Relaxed crystal structures

MnPd5P (P4/mmm), relaxed in r2SCAN:
{"group": "P4/mmm", "cell": {"a": 3.906, "c": 6.84}, "sites": [["Pd", "4i", 0, 0.5, 0.2936], ["Pd", "1a", 0, 0, 0], ["Mn", "1c", 0.5, 0.5, 0], ["P", "1b", 0, 0, 0.5]]}

HfMnP (P-62m), relaxed in r2SCAN:
{"group": "P-62m", "cell": {"a": 6.512, "c": 3.542}, "sites": [["Hf", "3g", 0.5916, 0, 0.5], ["Mn", "3f", 0.2457, 0, 0], ["P", "2c", "1/3", "2/3", 0], ["P", "1b", 0, 0, 0.5]]}

Li5Mn3P4 (P-42m), relaxed in r2SCAN:
{"group": "P-42m", "cell": {"a": 5.762, "c": 5.854}, "sites": [["Mn", "1a", 0, 0, 0], ["Mn", "2e", 0.5, 0, 0], ["Li", "1d", 0.5, 0.5, 0], ["Li", "1c", 0, 0, 0.5], ["Li", "1b", 0.5, 0.5, 0.5], ["Li", "2f", 0.5, 0, 0.5], ["P", "4n", 0.2452, 0.2452, 0.2307]]}

Na5Mn3P4 (P-42m), relaxed in r2SCAN:
{"group": "P-42m", "cell": {"a": 5.901, "c": 6.796}, "sites": [["Mn", "1a", 0, 0, 0], ["Mn", "2e", 0.5, 0, 0], ["Na", "1d", 0.5, 0.5, 0], ["Na", "4n", 0.2471, 0.2471, 0.6393], ["P", "4n", 0.2325, 0.2325, 0.2063]]}

Li5Mn3P4 (P-4m2), relaxed in r2SCAN:
{"group": "P-4m2", "cell": {"a": 4.075, "c": 11.75}, "sites": [["Mn", "1a", 0, 0, 0], ["Mn", "1b", 0.5, 0.5, 0], ["Mn", "1d", 0, 0, 0.5], ["Li", "1c", 0.5, 0.5, 0.5], ["Li", "2e", 0, 0, 0.2503], ["Li", "2f", 0.5, 0.5, 0.2558], ["P", "2g", 0, 0.5, 0.1158], ["P", "2g", 0, 0.5, 0.6156]]}

Li5Mn3P4 (Pban), relaxed in r2SCAN:
{"group": "Pban", "origin": 1, "cell": {"a": 5.77, "b": 11.518, "c": 5.862}, "sites": [["Li", "2a", 0, 0, 0], ["Mn", "2b", 0.5, 0, 0], ["Mn", "4i", 0, 0.2478, 0], ["Li", "2c", 0.5, 0, 0.5], ["Li", "2d", 0, 0, 0.5], ["Li", "4j", 0, 0.2483, 0.5], ["P", "8m", 0.26, 0.1279, 0.2316]]}

Li5Mn3P4 (I-42m), relaxed in r2SCAN:
{"group": "I-42m", "cell": {"a": 5.756, "c": 11.723}, "sites": [["Mn", "2a", 0, 0, 0], ["Mn", "4c", 0, 0.5, 0], ["Li", "2b", 0, 0, 0.5], ["Li", "4d", 0, 0.5, 0.25], ["Li", "4e", 0, 0, 0.2532], ["P", "8i", 0.2444, 0.2444, 0.1156]]}
